Relaxed crystal structures

Mn7SiO16 (Cmmm), relaxed in r2SCAN+U:
{"group": "Cmmm", "cell": {"a": 12.337, "b": 12.365, "c": 2.848}, "sites": [["Si", "2a", 0, 0, 0], ["Mn", "2b", 0.5, 0, 0], ["Mn", "4e", 0.25, 0.25, 0], ["Mn", "4h", 0.2465, 0, 0.5], ["Mn", "4j", 0, 0.2468, 0.5], ["O", "4g", 0.1454, 0, 0], ["O", "4g", 0.3454, 0, 0], ["O", "8p", 0.0977, 0.2473, 0], ["O", "8q", 0.2501, 0.1521, 0.5], ["O", "4j", 0, 0.0915, 0.5], ["O", "4j", 0, 0.4013, 0.5]]}

ZnMnO2 (P3m1), relaxed in r2SCAN+U:
{"group": "P3m1", "cell": {"a": 3.285, "c": 10.732}, "sites": [["Mn", "1b", "1/3", "2/3", 0], ["Mn", "1c", "2/3", "1/3", 0.2593], ["Zn", "1b", "1/3", "2/3", 0.5092], ["Zn", "1c", "2/3", "1/3", 0.7488], ["O", "1b", "1/3", "2/3", 0.1917], ["O", "1c", "2/3", "1/3", 0.4524], ["O", "1b", "1/3", "2/3", 0.693], ["O", "1c", "2/3", "1/3", 0.9321]]}

ZnMn3O4 (Pmm2), relaxed in r2SCAN+U:
{"group": "Pmm2", "cell": {"a": 3.279, "b": 6.607, "c": 4.754}, "sites": [["Zn", "1a", 0, 0, 0], ["Mn", "2h", 0.5, 0.2452, 0.5004], ["Mn", "1b", 0, 0.5, 0.0004], ["O", "1c", 0.5, 0, 0.2345], ["O", "1d", 0.5, 0.5, 0.2568], ["O", "2g", 0, 0.2424, 0.7573]]}

ZnMn6O7 (R3), relaxed in r2SCAN+U:
{"group": "R3", "cell": {"a": 8.805, "c": 8.153}, "sites": [["Zn", "3a", 0, 0, 0], ["Mn", "9b", 0.7153, 0.5724, 0.0018], ["Mn", "9b", 0.2851, 0.4287, -0.0011], ["O", "3a", 0, 0, 0.2425], ["O", "9b", 0.7125, 0.5643, 0.2536], ["O", "9b", 0.2848, 0.4287, 0.2496]]}

ZnMnO2 (Cm), relaxed in r2SCAN+U:
{"group": "Cm", "cell": {"a": 12.029, "b": 3.277, "c": 5.767, "beta": 117.93}, "sites": [["Mn", "2a", 0, 0, 0], ["Mn", "2a", 0.7565, 0, 0.0874], ["Zn", "2a", 0.5059, 0, 0.5088], ["Zn", "2a", 0.2504, 0, 0.5784], ["O", "2a", 0.1931, 0, 0.1989], ["O", "2a", 0.693, 0, 0.6859], ["O", "2a", 0.9492, 0, 0.2929], ["O", "2a", 0.4377, 0, 0.7604]]}

Zn5Mn3O8 (Pm), relaxed in r2SCAN+U:
{"group": "Pm", "cell": {"a": 7.808, "b": 3.265, "c": 7.794, "beta": 94.72}, "sites": [["Mn", "1a", 0, 0, 0], ["Mn", "1b", 0.3398, 0.5, 0.1647], ["Mn", "1a", 0.5077, 0, 0.5066], ["Zn", "1b", 0.2552, 0.5, 0.7474], ["Zn", "1b", 0.7558, 0.5, 0.2523], ["Zn", "1a", 0.5896, 0, 0.9165], ["Zn", "1b", 0.8435, 0.5, 0.6667], ["Zn", "1a", 0.0842, 0, 0.4209], ["O", "1a", 0.1899, 0, 0.2001], ["O", "1b", 0.5361, 0.5, 0.3568], ["O", "1a", 0.7065, 0, 0.7001], ["O", "1b", 0.4479, 0.5, 0.9306], ["O", "1b", 0.9428, 0.5, 0.4413], ["O", "1a", 0.7699, 0, 0.1112], ["O", "1b", 0.0342, 0.5, 0.8503], ["O", "1a", 0.2723, 0, 0.6078]]}

Zn2MnO3 (Cm), relaxed in r2SCAN+U:
{"group": "Cm", "cell": {"a": 17.095, "b": 3.261, "c": 5.302, "beta": 89.86}, "sites": [["Mn", "2a", 0, 0, 0], ["Mn", "2a", 0.67, 0, -0.0008], ["Zn", "2a", 0.3356, 0, -0.0032], ["Zn", "2a", 0.2259, 0, 0.4989], ["Zn", "2a", 0.5578, 0, 0.5001], ["Zn", "2a", 0.8895, 0, 0.4974], ["O", "2a", 0.0011, 0, 0.3906], ["O", "2a", 0.6688, 0, 0.3902], ["O", "2a", 0.3355, 0, 0.3721], ["O", "2a", 0.2283, 0, 0.8701], ["O", "2a", 0.5578, 0, 0.8711], ["O", "2a", 0.8871, 0, 0.8706]]}

ZnMn4O5 (I-4), relaxed in HSE06:
{"group": "I-4", "cell": {"a": 7.421, "c": 4.69}, "sites": [["Zn", "2a", 0, 0, 0], ["Mn", "8g", 0.3978, 0.2006, -0.0004], ["O", "2c", 0, 0.5, 0.25], ["O", "8g", 0.1953, 0.0967, 0.244]]}

ZnMn4O5 (P63mc), relaxed in r2SCAN+U:
{"group": "P6_3mc", "cell": {"a": 3.33, "c": 27.068}, "sites": [["Zn", "2b", "1/3", "2/3", 0], ["Mn", "2b", "1/3", "2/3", 0.598], ["Mn", "2b", "1/3", "2/3", 0.1995], ["Mn", "2b", "1/3", "2/3", 0.8008], ["Mn", "2b", "1/3", "2/3", 0.402], ["O", "2b", "1/3", "2/3", 0.0725], ["O", "2b", "1/3", "2/3", 0.674], ["O", "2b", "1/3", "2/3", 0.2754], ["O", "2b", "1/3", "2/3", 0.8767], ["O", "2b", "1/3", "2/3", 0.4785]]}

ZnMn4O5 (I4/m), relaxed in r2SCAN+U:
{"group": "I4/m", "cell": {"a": 6.965, "c": 4.42}, "sites": [["Zn", "2a", 0, 0, 0], ["Mn", "8h", 0.3996, 0.2015, 0], ["O", "2b", 0, 0, 0.5], ["O", "8h", 0.2936, 0.9045, 0]]}
